Relaxed point defects in Na2Zn3Sn2S8 (P-4)

Each is one defect in a periodic cell, named by the atoms that it adds and removes. Nearby atoms may have rearranged, and its site needn't be the most stable one. Unless it was free, the lattice is the bulk crystal's, which may come from another functional.

S in place of one Na atom (Na7S33Sn8Zn12, charge +3), relaxed in r2SCAN:
60
Lattice="10.86 0 0 0 10.86 0 0 0 12.01" pbc="T T T"
S 10.853 10.857 1.113
S 4.005 3.971 1.83
S 6.851 6.876 1.826
S 6.771 1.413 1.873
S 9.557 4.006 1.896
S 1.296 6.847 1.89
S 4.087 9.443 1.861
S 1.206 1.27 2.205
S 9.644 9.583 2.207
Sn 2.726 5.445 3.238
Sn 8.13 5.411 3.241
Zn 5.425 8.065 3.239
Zn 5.43 2.787 3.25
Sn 7.952 0.146 3.494
Zn 10.697 2.884 3.538
Zn 0.163 7.971 3.536
Sn 2.904 10.707 3.487
S 4.243 1.39 4.735
S 6.684 4.136 4.7
S 4.166 6.728 4.695
S 6.607 9.463 4.732
S 1.349 4.152 4.754
S 9.51 6.706 4.754
S 9.509 1.372 4.855
S 1.342 9.491 4.852
Zn 7.98 8.002 5.949
Zn 2.872 2.849 5.951
Zn 8.063 2.793 6.024
Zn 2.786 8.066 6.023
S 1.439 1.342 7.002
S 9.415 9.506 7
S 6.767 1.324 7.287
S 9.483 4.127 7.308
S 1.377 6.733 7.319
S 4.086 9.526 7.292
S 4.151 4.194 7.364
S 6.702 6.66 7.365
Zn 2.805 0.194 8.452
Sn 0.181 2.733 8.473
Sn 10.671 8.12 8.478
Zn 8.052 10.66 8.45
Sn 5.457 2.714 8.777
Zn 8.11 5.39 8.779
Zn 2.747 5.46 8.784
Sn 5.396 8.135 8.781
S 10.088 0.709 9.803
S 0.762 10.148 9.802
S 4.003 1.288 10.08
S 1.349 4.052 10.074
S 9.498 6.804 10.076
S 6.847 9.572 10.078
S 6.964 3.927 10.226
S 3.9 6.915 10.235
Na 5.426 0.007 11.988
Na 8.512 2.342 11.994
Na 2.564 2.578 11.986
Na 5.43 5.42 11.984
Na 10.851 5.428 11.985
Na 8.279 8.283 11.983
Na 2.349 8.505 11.986

S in place of one Na atom (Na7S33Sn8Zn12, charge -1), loosely relaxed in r2SCAN:
60
Lattice="10.86 0 0 0 10.86 0 0 0 12.01" pbc="T T T"
Na 5.246 5.201 0
Na 0.295 5.065 0.089
S 1.476 2.36 0.366
S 6.796 1.424 1.926
S 1.363 6.786 1.916
S 6.656 6.774 1.855
S 9.552 9.485 1.859
S 4.114 9.55 1.875
S 4.04 3.895 2.005
S 9.492 4.107 1.995
S 1.029 1.345 2.105
Sn 8.177 0.006 3.284
Sn 2.78 0.06 3.346
Sn 2.764 5.407 3.325
Sn 8.083 5.499 3.322
Zn 0.035 8.162 3.281
Zn 5.42 8.18 3.281
Zn 5.48 2.746 3.392
Zn 10.751 2.869 3.515
S 4.155 6.825 4.727
S 9.554 6.829 4.707
S 1.313 9.54 4.715
S 6.748 9.515 4.703
S 4.213 1.333 4.813
S 9.531 1.333 4.802
S 1.322 4.146 4.827
S 6.719 4.15 4.792
Zn 2.759 2.721 6.027
Zn 8.113 2.734 6.027
Zn 2.724 8.177 5.997
Zn 8.147 8.155 6.013
S 1.353 1.271 7.204
S 6.752 1.285 7.236
S 9.51 4.145 7.244
S 4.17 4.168 7.202
S 1.35 6.748 7.225
S 6.816 6.743 7.323
S 9.518 9.535 7.299
S 4.115 9.564 7.271
Sn 0.03 2.711 8.643
Zn 2.758 5.435 8.587
Zn 2.758 0.055 8.667
Sn 5.435 2.717 8.685
Zn 8.198 5.428 8.726
Sn 0.021 8.111 8.72
Sn 5.438 8.156 8.726
Zn 8.112 10.854 8.655
S 1.474 4.074 9.939
S 9.449 1.331 10.004
S 3.976 1.461 10.057
S 6.833 4.098 10.1
S 4.061 6.734 10.085
S 1.418 9.534 10.058
S 6.772 9.583 10.137
S 9.601 6.667 10.17
Na 0.059 0.1 11.87
Na 5.314 0.218 11.987
Na 8.268 2.728 12.007
Na 8.137 8.09 11.982
Na 2.717 8.15 11.998

S in place of one Na atom (Na7S33Sn8Zn12, charge -3), relaxed in r2SCAN:
60
Lattice="10.86 0 0 0 10.86 0 0 0 12.01" pbc="T T T"
Na 0.225 5.309 0.043
Na 2.734 8.284 0.029
Na 5.806 10.817 0.028
Na 3.064 2.415 0.14
Na 5.551 5.002 0.103
Na 8.365 2.293 0.166
S 9.43 10.551 0.512
S 5.857 2.359 1
S 1.313 1.215 1.93
S 9.644 3.983 1.926
S 3.646 4.394 1.901
S 6.758 6.724 1.866
S 1.104 7.112 1.911
S 4.277 9.501 1.948
S 9.055 9.487 2.274
Zn 5.241 2.969 3.054
Sn 2.831 0.04 3.308
Sn 8.215 5.407 3.253
Zn 0.044 2.568 3.386
Sn 2.391 5.674 3.375
Zn 5.506 8.077 3.39
Zn 10.77 8.425 3.409
Sn 7.615 0.396 3.456
S 4.229 1.505 4.647
S 6.762 4.063 4.629
S 9.589 6.791 4.716
S 9.604 1.304 4.827
S 1.213 4.1 4.8
S 4.048 6.772 4.75
S 1.404 9.592 4.803
S 6.639 9.358 4.916
Zn 2.782 2.796 5.962
Zn 8.256 2.756 5.968
Zn 8.137 8.074 6.028
Zn 2.743 8.15 6.064
S 1.452 1.319 7.201
S 6.861 1.3 7.212
S 9.604 4.189 7.244
S 9.585 9.457 7.249
S 4.172 4.128 7.305
S 6.808 6.628 7.311
S 4.119 9.522 7.306
S 1.428 6.699 7.353
Sn 0.085 2.711 8.642
Zn 8.245 10.854 8.614
Sn 5.523 2.656 8.703
Zn 8.219 5.383 8.701
Sn 5.47 8.084 8.712
Zn 2.719 10.825 8.66
Zn 2.812 5.398 8.767
Sn 0.07 8.138 8.768
S 4.183 1.161 10.013
S 9.614 1.28 9.964
S 6.939 9.44 10.02
S 1.545 3.963 10.118
S 6.976 3.996 10.061
S 9.623 6.636 10.137
S 1.366 9.609 10.108
S 4.154 6.704 10.205
Na 8.329 8.141 11.988

S in place of one Na atom (Na7S33Sn8Zn12, charge -2, atomic moments summing to 0.7 μB), relaxed in r2SCAN:
60
Lattice="10.86 0 0 0 10.86 0 0 0 12.01" pbc="T T T"
Na 5.623 0.014 -0.001
Na 8.52 2.307 0.101
S 9.585 10.526 0.435
S 6.617 1.642 1.833
S 3.901 4.074 1.846
S 6.794 6.74 1.808
S 9.662 4.026 1.908
S 1.254 6.959 1.885
S 4.207 9.485 1.91
S 1.27 1.165 1.978
S 9.178 9.531 2.209
Sn 8.222 5.424 3.237
Sn 2.832 0.023 3.338
Zn 0.089 2.641 3.349
Zn 5.343 2.886 3.272
Sn 2.602 5.501 3.281
Zn 5.477 8.045 3.277
Zn 0.019 8.314 3.348
Sn 7.796 0.286 3.625
S 6.753 4.183 4.702
S 4.126 6.731 4.688
S 9.591 6.809 4.682
S 4.224 1.425 4.752
S 1.3 4.088 4.75
S 1.396 9.545 4.784
S 9.665 1.465 4.867
S 6.559 9.285 4.871
Zn 2.789 2.779 5.999
Zn 8.2 2.834 6
Zn 8.099 8.028 6.017
Zn 2.773 8.112 6.003
S 1.446 1.336 7.221
S 6.818 1.347 7.217
S 9.519 9.473 7.188
S 4.161 4.15 7.326
S 9.549 4.256 7.26
S 1.405 6.71 7.286
S 4.092 9.545 7.282
S 6.767 6.63 7.353
Zn 8.21 0.001 8.578
Sn 0.04 2.744 8.597
Sn 5.493 2.684 8.737
Zn 2.771 5.444 8.727
Sn 5.441 8.138 8.706
Sn 0.042 8.165 8.692
Zn 2.719 10.841 8.674
Zn 8.165 5.389 8.775
S 9.612 1.27 9.911
S 6.863 9.537 10.02
S 4.105 1.271 10.103
S 1.425 4.077 10.081
S 9.542 6.743 10.102
S 1.313 9.637 10.052
S 6.936 3.961 10.185
S 4.071 6.782 10.172
Na 8.259 8.241 11.945
Na 2.522 2.459 11.993
Na 5.44 5.264 11.994
Na 0.067 5.438 11.991
Na 2.633 8.358 11.997

S in place of one Zn atom (Na8S33Sn8Zn11, charge +4), loosely relaxed in r2SCAN:
60
Lattice="10.86 0 0 0 10.86 0 0 0 12.01" pbc="T T T"
Na 2.751 2.656 0.035
Na 0.055 0.003 0.09
Na 5.423 5.329 0.084
Na 5.503 10.788 0.098
S 9.41 3.914 1.629
S 1.367 7.049 1.631
S 1.337 1.485 2.047
S 6.757 6.83 1.965
S 9.454 9.507 1.958
S 6.613 1.433 2.078
S 3.943 4.047 2.055
S 4.122 9.552 2.092
Sn 8.136 5.27 3.119
Zn 10.605 2.739 3.194
Sn 2.601 5.7 3.151
Zn 0.099 8.225 3.16
Sn 8.112 0.049 3.377
Zn 5.425 2.903 3.431
Zn 5.42 8.093 3.438
Sn 2.576 10.818 3.381
S 0.622 4.766 4.495
S 10.055 6.286 4.46
S 9.592 1.383 4.765
S 6.773 4.183 4.8
S 4.062 6.713 4.768
S 1.211 9.476 4.81
S 6.689 9.54 4.79
S 4.059 1.378 5.05
Zn 8.153 2.717 6.003
Zn 2.713 8.13 6.025
S 2.751 2.648 6.117
Zn 7.921 8.445 6.351
S 6.84 1.212 7.218
S 1.556 1.319 7.215
S 4.035 3.89 7.173
S 9.542 4.154 7.215
S 1.311 6.716 7.24
S 6.787 6.69 7.218
S 4.156 9.503 7.241
S 9.629 9.608 7.223
Zn 8.181 5.437 8.649
Sn 10.814 2.817 8.717
Zn 2.577 5.564 8.739
Sn 0.004 8.128 8.71
Sn 5.466 8.089 8.711
Zn 8.209 10.812 8.673
Sn 5.562 2.507 8.753
Zn 2.909 10.685 8.755
S 9.586 1.274 10.033
S 6.777 4.106 10.009
S 4.103 1.248 10.146
S 1.485 4.032 10.061
S 4.112 6.639 10.059
S 9.495 6.723 10.072
S 6.841 9.513 10.076
S 1.374 9.58 10.056
Na 7.966 2.507 11.878
Na 0.054 5.402 11.933
Na 2.938 8.304 11.875
Na 8.177 8.097 12.002

S in place of one Zn atom (Na8S33Sn8Zn11, charge +2), loosely relaxed in r2SCAN:
60
Lattice="10.86 0 0 0 10.86 0 0 0 12.01" pbc="T T T"
Na 8.146 2.573 0.022
Na 5.437 5.39 0.009
Na 2.711 8.178 0.004
S 1.27 1.388 1.91
S 4.029 3.997 1.93
S 9.47 4.059 1.873
S 1.284 6.816 1.911
S 6.701 6.829 1.929
S 9.496 9.485 1.918
S 6.643 1.346 1.996
S 4.081 9.52 2.01
Zn 10.698 2.668 3.259
Zn 5.568 2.925 3.267
Sn 2.703 5.47 3.288
Sn 8.134 5.475 3.299
Zn 10.79 8.13 3.325
Sn 2.506 10.754 3.286
Sn 8.104 10.827 3.349
Zn 5.422 8.129 3.392
S 9.528 1.334 4.749
S 1.144 4.082 4.68
S 6.728 4.16 4.785
S 4.111 6.732 4.766
S 9.583 6.744 4.756
S 1.212 9.465 4.806
S 6.701 9.509 4.8
S 3.865 1.414 4.906
S 2.574 2.614 5.985
Zn 8.131 2.724 6.007
Zn 2.714 8.113 6.03
Zn 8.176 8.145 6.033
S 1.311 1.225 7.092
S 6.778 1.303 7.248
S 9.516 4.178 7.221
S 4.155 9.534 7.201
S 4.37 4.313 7.317
S 1.375 6.687 7.269
S 6.819 6.722 7.293
S 9.574 9.57 7.252
Zn 8.16 10.854 8.627
Sn 5.545 2.763 8.73
Sn 10.827 2.806 8.671
Zn 2.84 5.469 8.657
Zn 8.189 5.458 8.725
Sn 0.048 8.134 8.682
Sn 5.486 8.153 8.711
Zn 2.88 10.773 8.665
S 9.559 1.305 10.014
S 4.065 1.36 10.026
S 1.462 4.084 10.003
S 1.427 9.592 10.031
S 4.093 6.801 10.131
S 9.546 6.775 10.113
S 6.836 9.586 10.09
S 6.93 4.098 10.17
Na 2.692 2.657 11.962
Na 0.035 5.365 11.963
Na 8.118 8.116 11.996
Na 10.848 10.805 11.976
Na 5.37 10.857 11.99

S in place of one Zn atom (Na8S33Sn8Zn11, charge +3, atomic moments summing to 0.7 μB), loosely relaxed in r2SCAN:
60
Lattice="10.86 0 0 0 10.86 0 0 0 12.01" pbc="T T T"
Na 2.719 2.692 0.009
Na 5.455 10.832 0.049
Na 0.029 0 0.085
Na 5.418 5.37 0.081
S 9.457 3.895 1.644
S 1.38 6.993 1.645
S 6.666 1.397 2.024
S 1.345 1.458 2.017
S 3.972 4.049 2.026
S 6.8 6.812 1.964
S 4.139 9.497 2.016
S 9.479 9.472 1.968
Sn 8.165 5.24 3.126
Zn 10.65 2.708 3.214
Sn 2.616 5.651 3.175
Zn 0.154 8.221 3.163
Sn 8.13 0.027 3.368
Zn 5.418 2.823 3.397
Zn 5.43 8.085 3.404
Sn 2.676 10.845 3.351
S 0.646 4.727 4.542
S 10.083 6.254 4.469
S 9.584 1.369 4.77
S 6.769 4.152 4.763
S 4.072 6.725 4.76
S 1.26 9.504 4.766
S 6.71 9.511 4.778
S 4.207 1.3 4.853
Zn 8.144 2.717 6.01
Zn 2.713 8.148 6.02
S 2.89 2.591 6.229
Zn 7.911 8.445 6.383
S 6.794 1.263 7.242
S 4.109 4.052 7.227
S 1.312 6.738 7.247
S 6.752 6.706 7.244
S 1.37 1.257 7.283
S 9.512 4.145 7.252
S 4.104 9.545 7.264
S 9.608 9.625 7.252
Sn 10.801 2.754 8.716
Zn 8.162 5.445 8.67
Zn 2.614 5.496 8.679
Sn 0.008 8.142 8.725
Sn 5.411 8.12 8.72
Zn 2.78 10.782 8.726
Zn 8.161 10.852 8.685
Sn 5.53 2.621 8.759
S 1.433 4.05 10.047
S 4.073 1.305 10.11
S 9.528 1.272 10.081
S 6.812 4.129 10.081
S 4.082 6.642 10.058
S 9.476 6.75 10.077
S 6.809 9.523 10.081
S 1.373 9.559 10.102
Na 7.981 2.523 11.906
Na 0.031 5.411 11.92
Na 2.919 8.268 11.879
Na 8.163 8.129 11.996

S in place of one Zn atom (Na8S33Sn8Zn11, charge +1, atomic moments summing to 0.7 μB), loosely relaxed in r2SCAN:
60
Lattice="10.86 0 0 0 10.86 0 0 0 12.01" pbc="T T T"
Na 8.115 2.573 0.012
Na 5.458 5.369 0.023
Na 0.023 10.834 0.009
S 9.427 4.071 1.832
S 1.277 6.911 1.806
S 1.289 1.418 1.933
S 4.017 4.048 1.936
S 6.703 6.848 1.916
S 9.466 9.535 1.907
S 6.622 1.383 2.013
S 4.096 9.524 1.96
Zn 10.795 2.826 3.278
Zn 5.538 2.973 3.271
Sn 2.628 5.536 3.26
Sn 8.13 5.485 3.286
Zn 10.786 8.145 3.272
Sn 2.553 10.772 3.286
Sn 8.12 0.034 3.36
Zn 5.423 8.164 3.369
S 1.076 4.339 4.613
S 9.571 1.402 4.723
S 4.106 6.777 4.72
S 9.542 6.803 4.724
S 6.737 4.172 4.795
S 1.213 9.455 4.763
S 6.695 9.558 4.785
S 3.922 1.227 4.963
S 2.498 2.298 5.977
Zn 8.147 2.722 6.008
Zn 2.713 8.119 6.013
Zn 8.141 8.167 6.012
S 9.572 4.132 7.23
S 1.332 1.016 7.263
S 6.778 1.316 7.26
S 4.286 4.291 7.286
S 1.37 6.708 7.285
S 6.833 6.7 7.274
S 4.155 9.492 7.261
S 9.544 9.566 7.261
Zn 8.141 10.849 8.642
Sn 0 2.719 8.679
Sn 5.501 2.796 8.697
Zn 2.812 5.439 8.656
Zn 8.212 5.428 8.696
Sn 0.036 8.144 8.691
Sn 5.493 8.089 8.72
Zn 2.891 10.744 8.744
S 1.449 4.05 10.021
S 9.542 1.278 10.05
S 4.108 1.355 10.061
S 6.926 4.096 10.143
S 4.098 6.744 10.14
S 9.536 6.757 10.099
S 1.415 9.549 10.094
S 6.835 9.543 10.092
Na 2.725 2.661 11.988
Na 0.03 5.373 11.961
Na 8.149 8.113 11.999
Na 2.776 8.18 11.988
Na 5.422 10.854 11.998

S in place of one Sn atom (Na8S33Sn7Zn12, charge +2), loosely relaxed in r2SCAN:
60
Lattice="10.86 0 0 0 10.86 0 0 0 12.01" pbc="T T T"
Na 5.402 0.033 0.02
Na 2.714 2.729 0.047
Na 8.14 2.705 0.048
Na 5.455 5.398 0.018
Na 8.13 8.127 0.016
Na 2.725 8.165 0.019
Na 0.017 0.005 0.069
Na 10.833 5.428 0.065
S 1.329 1.404 1.92
S 9.524 4.031 1.923
S 1.322 6.835 1.925
S 6.744 6.802 1.938
S 4.113 9.489 1.941
S 9.53 9.453 1.927
S 6.735 1.389 1.965
S 4.121 4.044 1.963
Sn 2.71 0.006 3.32
Zn 10.856 2.716 3.329
Sn 8.145 5.43 3.322
Sn 2.723 5.463 3.317
Sn 8.132 10.829 3.319
Zn 5.428 2.717 3.411
Zn 5.431 8.146 3.353
Zn 10.857 8.146 3.372
S 9.61 1.286 4.731
S 1.243 4.15 4.731
S 4.08 1.341 4.819
S 6.777 4.09 4.82
S 9.579 6.73 4.778
S 4.145 6.777 4.774
S 6.708 9.523 4.779
S 1.279 9.565 4.78
Zn 8.179 2.616 5.928
Zn 2.677 2.815 5.919
Zn 8.139 8.116 5.962
Zn 2.714 8.171 5.966
S 6.759 1.292 7.221
S 4.097 4.123 7.223
S 1.311 6.739 7.218
S 9.552 9.54 7.21
S 6.806 6.696 7.296
S 4.056 9.583 7.296
S 1.124 1.499 7.387
S 9.735 3.936 7.377
Zn 2.799 5.54 8.487
Zn 8.067 10.742 8.483
S 10.854 2.711 8.625
Sn 5.431 2.708 8.666
Sn 5.432 8.14 8.699
Sn 10.857 8.139 8.683
Zn 8.151 5.446 8.76
Zn 2.713 10.818 8.77
S 9.728 1.52 9.789
S 1.126 3.902 9.783
S 4 1.386 10.085
S 6.853 4.037 10.084
S 4.027 6.711 10.087
S 9.532 6.724 10.112
S 1.316 9.556 10.117
S 6.832 9.579 10.083

Na in place of one S atom (Na9S31Sn8Zn12, charge +1), relaxed in r2SCAN:
60
Lattice="10.86 0 0 0 10.86 0 0 0 12.01" pbc="T T T"
Na 2.672 8.166 0.015
Na 5.314 10.78 0.021
Na 10.85 10.826 0.004
S 1.256 1.345 1.892
S 6.734 1.288 1.903
S 4.084 3.96 1.896
S 9.445 4.063 1.901
S 1.323 6.721 1.876
S 6.682 6.805 1.895
S 9.527 9.396 1.856
S 3.962 9.516 1.932
Zn 5.839 3.046 2.995
Zn 10.845 2.704 3.222
Zn 5.316 8.196 3.22
Sn 2.76 5.445 3.301
Sn 8.164 5.538 3.296
Zn 0.079 8.147 3.287
Sn 8.251 10.827 3.276
Sn 2.812 0.266 3.509
S 9.577 1.364 4.722
S 1.27 4.1 4.668
S 6.732 4.146 4.745
S 4.144 6.786 4.739
S 9.594 6.803 4.734
S 1.237 9.519 4.693
S 6.78 9.466 4.655
Na 5.06 0.482 5.556
Zn 2.598 8.133 5.893
Zn 8.201 2.768 5.957
Zn 8.176 8.14 6.014
Zn 2.398 3.01 6.289
S 4.111 4.158 7.23
S 1.307 6.701 7.234
S 6.765 6.728 7.234
S 1.288 1.295 7.261
S 6.835 1.395 7.316
S 9.531 4.166 7.259
S 3.979 9.52 7.261
S 9.511 9.585 7.256
Zn 2.672 0.007 8.692
Sn 10.798 2.72 8.728
Sn 5.417 2.761 8.745
Zn 2.683 5.477 8.663
Zn 8.15 5.466 8.663
Sn 5.419 8.136 8.665
Sn 10.855 8.141 8.668
Zn 8.155 10.812 8.692
S 4.039 1.327 10.075
S 9.453 1.305 10.11
S 1.388 4.092 10.063
S 6.797 4.163 10.101
S 4.019 6.777 10.065
S 9.478 6.764 10.083
S 1.351 9.541 10.076
S 6.75 9.557 10.068
Na 2.625 2.64 12.007
Na 8.103 2.695 11.99
Na 5.345 5.441 11.992
Na 10.829 5.377 11.981
Na 8.067 8.121 11.967

Na in place of one S atom (Na9S31Sn8Zn12, charge +3), relaxed in r2SCAN:
60
Lattice="10.86 0 0 0 10.86 0 0 0 12.01" pbc="T T T"
Na 8.113 2.745 0.008
Na 0.025 5.495 0.022
S 6.728 1.285 1.941
S 1.407 1.359 1.933
S 4.073 4.017 1.895
S 9.58 4.031 1.922
S 6.821 6.782 1.897
S 9.692 9.457 1.944
S 1.369 6.934 1.982
S 4.165 9.496 1.962
Sn 2.098 10.169 2.837
Zn 5.857 3.108 2.96
Zn 10.838 2.663 3.343
Sn 2.762 5.465 3.334
Sn 8.232 5.453 3.323
Zn 5.473 8.019 3.327
Sn 8.265 10.852 3.31
Zn 10.747 8.005 3.471
S 1.291 4.094 4.677
S 6.747 4.134 4.745
S 6.836 9.426 4.66
S 9.596 1.335 4.786
S 4.165 6.769 4.787
S 9.58 6.68 4.876
S 1.187 9.49 4.88
Na 5.022 0.37 5.463
Zn 8.196 2.765 6.013
Zn 2.682 8.056 6.052
Zn 8.189 8.124 6.107
Zn 2.358 3.131 6.435
S 4.138 4.215 7.241
S 6.745 6.727 7.241
S 1.278 1.346 7.285
S 6.786 1.369 7.257
S 9.528 4.182 7.266
S 1.296 6.689 7.287
S 3.978 9.544 7.296
S 9.555 9.585 7.265
Zn 2.641 0.041 8.714
Sn 5.432 2.772 8.728
Zn 2.701 5.473 8.709
Zn 8.138 5.471 8.673
Sn 5.446 8.149 8.69
Sn 10.852 8.145 8.733
Zn 8.144 10.842 8.653
Sn 10.771 2.759 8.767
S 4.042 1.343 10.049
S 9.386 1.345 10.094
S 1.369 4.124 10.104
S 6.816 4.145 10.097
S 4.072 6.758 10.071
S 9.467 6.758 10.108
S 1.356 9.563 10.125
S 6.799 9.562 10.065
Na 5.387 0.024 11.931
Na 10.808 0.097 11.938
Na 2.72 2.699 11.937
Na 2.771 8.122 11.924
Na 5.424 5.459 11.986
Na 8.169 8.194 11.985

Na in place of one S atom (Na9S31Sn8Zn12, charge -1), loosely relaxed in r2SCAN:
60
Lattice="10.86 0 0 0 10.86 0 0 0 12.01" pbc="T T T"
Na 2.609 2.155 0.021
Na 5.359 5.157 0.012
Na 0.009 10.718 0.018
Na 2.674 8.041 0.081
S 6.587 1.257 1.882
S 3.951 3.906 1.917
S 9.421 3.938 1.881
S 1.216 6.675 1.936
S 6.563 6.745 1.865
S 9.421 9.415 1.876
S 1.151 1.312 2.037
S 4.016 9.403 2.025
Sn 7.992 5.359 3.201
Zn 5.354 2.621 3.336
Sn 2.701 5.391 3.335
Zn 10.833 8.177 3.272
Sn 8.043 10.811 3.287
Zn 10.728 2.677 3.377
Zn 5.366 8.12 3.383
Sn 2.637 10.83 3.368
S 9.31 6.876 4.551
S 9.487 1.265 4.736
S 1.329 3.962 4.745
S 6.686 4.018 4.714
S 4.072 1.297 4.796
S 4.078 6.747 4.793
S 1.225 9.468 4.783
S 6.608 9.53 4.757
Zn 8.146 2.658 6.01
Zn 8.021 8.197 6.056
Zn 2.761 8.26 6.076
Zn 2.692 2.601 6.175
Na 10.803 5.639 6.24
S 6.722 1.321 7.242
S 4.145 4.172 7.191
S 9.446 9.528 7.189
S 6.795 6.707 7.359
S 4.164 9.642 7.38
S 1.383 1.28 7.503
S 9.462 3.869 7.489
S 1.518 7.068 7.606
Zn 3.152 5.774 8.413
Zn 8.174 0.008 8.571
Sn 5.7 2.968 8.667
Zn 8.356 5.537 8.741
Sn 5.51 8.211 8.781
Zn 2.943 0.236 8.908
Sn 0.222 2.794 9.189
Sn 0.059 8.7 9.153
S 9.481 1.111 10.12
S 4.335 1.771 10.119
S 6.874 9.587 10.148
S 7.035 4.266 10.162
S 9.727 6.647 10.174
S 4.166 6.736 10.197
S 2.359 10.343 10.948
Na 8.026 2.447 11.929
Na 8.116 7.931 11.933
Na 5.053 10.678 11.864
Na 0.056 5.123 11.965

Na in place of one S atom (Na9S31Sn8Zn12, charge -3), relaxed in r2SCAN:
60
Lattice="10.86 0 0 0 10.86 0 0 0 12.01" pbc="T T T"
Na 0.213 5.405 0.043
Na 2.786 7.811 0.068
S 6.652 1.288 1.82
S 9.511 4.02 1.818
S 6.693 6.769 1.835
S 9.561 9.429 1.842
S 1.335 1.462 1.857
S 4.084 4.001 2.024
S 4.063 9.437 1.955
S 1.319 6.77 2.072
Sn 8.143 5.427 3.237
Sn 8.137 10.839 3.201
Sn 2.706 0.059 3.279
Zn 5.462 2.655 3.344
Zn -0.001 2.752 3.289
Zn 5.425 8.13 3.316
Sn 2.732 5.399 3.447
Zn 10.858 8.171 3.362
S 9.564 1.332 4.623
S 6.747 9.509 4.647
S 6.813 4.029 4.693
S 9.56 6.743 4.685
S 1.274 9.605 4.711
S 4.086 1.38 4.769
S 1.251 4.057 4.821
S 4.143 6.829 4.789
Zn 8.243 2.668 6.028
Zn 8.173 8.152 5.989
Zn 2.807 8.395 6.005
Zn 2.622 2.667 6.182
S 4.358 9.679 7.138
S 9.4 9.655 7.114
S 6.93 6.645 7.16
S 6.729 1.416 7.259
S 3.977 4.286 7.27
S 1.399 1.125 7.41
S 9.612 3.818 7.487
S 1.556 7.176 7.492
Sn 5.512 2.999 8.631
Zn 8.303 5.464 8.618
Sn 5.269 7.864 8.587
Zn 7.935 10.656 8.576
Zn 3.066 0.041 8.695
Na 0.633 5.187 8.814
Zn 3.293 6.142 8.757
Sn 0.052 8.697 9.076
Sn 0.104 2.354 9.216
S 6.641 9.306 10.018
S 4.23 1.637 10.051
S 6.839 4.36 10.101
S 9.631 6.568 10.139
S 9.262 0.848 10.199
S 2.392 9.897 10.617
S 2.675 5.429 10.813
Na 2.657 2.887 11.825
Na 5.03 10.64 11.756
Na 8.05 2.626 11.868
Na 5.149 5.361 11.936
Na 8.168 8.047 11.857
Na 0.231 10.702 11.958

Na in place of one S atom (Na9S31Sn8Zn12, charge +2, atomic moments summing to 0.6 μB), loosely relaxed in r2SCAN:
60
Lattice="10.86 0 0 0 10.86 0 0 0 12.01" pbc="T T T"
S 6.702 1.287 1.929
S 1.246 1.368 1.891
S 4.075 3.954 1.913
S 9.474 4.052 1.899
S 1.339 6.758 1.889
S 6.719 6.782 1.887
S 4.044 9.44 1.912
S 9.55 9.422 1.864
Zn 5.886 3.111 2.975
Zn 10.808 2.715 3.284
Sn 2.754 5.444 3.307
Sn 8.208 5.533 3.302
Zn 0.029 8.11 3.286
Zn 5.392 8.11 3.276
Sn 2.612 10.828 3.289
Sn 8.244 10.835 3.277
S 9.574 1.347 4.744
S 1.275 4.095 4.677
S 6.759 4.176 4.748
S 6.783 9.462 4.658
S 4.141 6.772 4.757
S 9.615 6.799 4.759
S 1.207 9.488 4.755
Na 5.042 0.464 5.522
Zn 8.198 2.773 5.973
Zn 2.628 8.095 5.96
Zn 8.182 8.143 6.035
Zn 2.363 3.101 6.388
S 4.133 4.195 7.234
S 1.295 6.693 7.248
S 6.765 6.734 7.226
S 9.525 9.594 7.248
S 1.281 1.326 7.258
S 6.813 1.398 7.294
S 9.529 4.174 7.259
S 3.976 9.536 7.26
Zn 2.661 0.032 8.686
Sn 10.783 2.739 8.742
Sn 5.419 2.773 8.746
Zn 2.694 5.49 8.677
Zn 8.144 5.472 8.664
Sn 5.432 8.147 8.66
Sn 10.848 8.148 8.678
Zn 8.153 10.831 8.67
S 4.034 1.337 10.065
S 9.433 1.319 10.105
S 1.384 4.11 10.069
S 6.803 4.164 10.102
S 4.038 6.789 10.062
S 9.472 6.772 10.083
S 1.356 9.553 10.069
S 6.769 9.564 10.052
Na 2.645 2.67 11.98
Na 8.086 2.697 11.996
Na 5.342 5.433 11.987
Na 10.831 5.41 11.981
Na 2.657 8.139 11.967
Na 8.082 8.134 11.962
Na 5.345 10.811 11.982
Na 10.831 10.832 11.969

Na in place of one S atom (Na9S31Sn8Zn12, charge -2, atomic moments summing to 0.7 μB), relaxed in r2SCAN:
60
Lattice="10.86 0 0 0 10.86 0 0 0 12.01" pbc="T T T"
Na 0.147 10.794 0.016
Na 0.243 5.44 0.081
S 6.742 6.794 1.845
S 6.735 1.38 1.885
S 1.357 1.497 1.858
S 9.551 4.063 1.858
S 9.56 9.444 1.866
S 4.097 9.505 1.87
S 4.122 4.021 2.021
S 1.374 6.833 2.052
Sn 8.175 0.006 3.247
Sn 2.731 0.081 3.259
Zn 0.014 2.769 3.321
Sn 8.158 5.444 3.276
Zn 5.441 8.163 3.27
Zn 5.473 2.705 3.39
Sn 2.754 5.423 3.42
Zn 0.02 8.179 3.356
S 9.587 1.352 4.679
S 6.823 4.062 4.748
S 9.596 6.766 4.707
S 6.755 9.524 4.658
S 1.304 9.617 4.694
S 4.095 1.388 4.771
S 1.27 4.102 4.814
S 4.183 6.842 4.757
Zn 2.824 8.37 5.945
Zn 8.186 8.159 5.976
Zn 2.608 2.682 6.148
Zn 8.215 2.663 6.071
S 4.322 9.658 7.132
S 9.414 9.686 7.149
S 6.953 6.659 7.172
S 6.707 1.358 7.293
S 3.994 4.21 7.318
S 1.34 1.165 7.358
S 1.561 7.032 7.368
S 9.586 3.806 7.533
Zn 2.962 0.02 8.592
Zn 8.248 5.409 8.64
Sn 5.251 7.834 8.553
Zn 7.886 10.632 8.639
Sn 5.448 2.866 8.705
Zn 3.331 6.074 8.738
Sn 0.061 8.477 8.848
Na 0.689 5.093 8.85
Sn 0.051 2.305 9.233
S 6.597 9.244 10.038
S 4.113 1.456 10.098
S 6.772 4.3 10.128
S 9.656 6.57 10.119
S 9.188 0.83 10.243
S 1.848 9.693 10.256
S 2.683 5.474 10.812
Na 8.121 2.712 11.919
Na 2.697 2.952 11.855
Na 8.208 8.061 11.869
Na 5.431 10.824 11.903
Na 5.161 5.452 11.968
Na 2.767 7.922 12.002
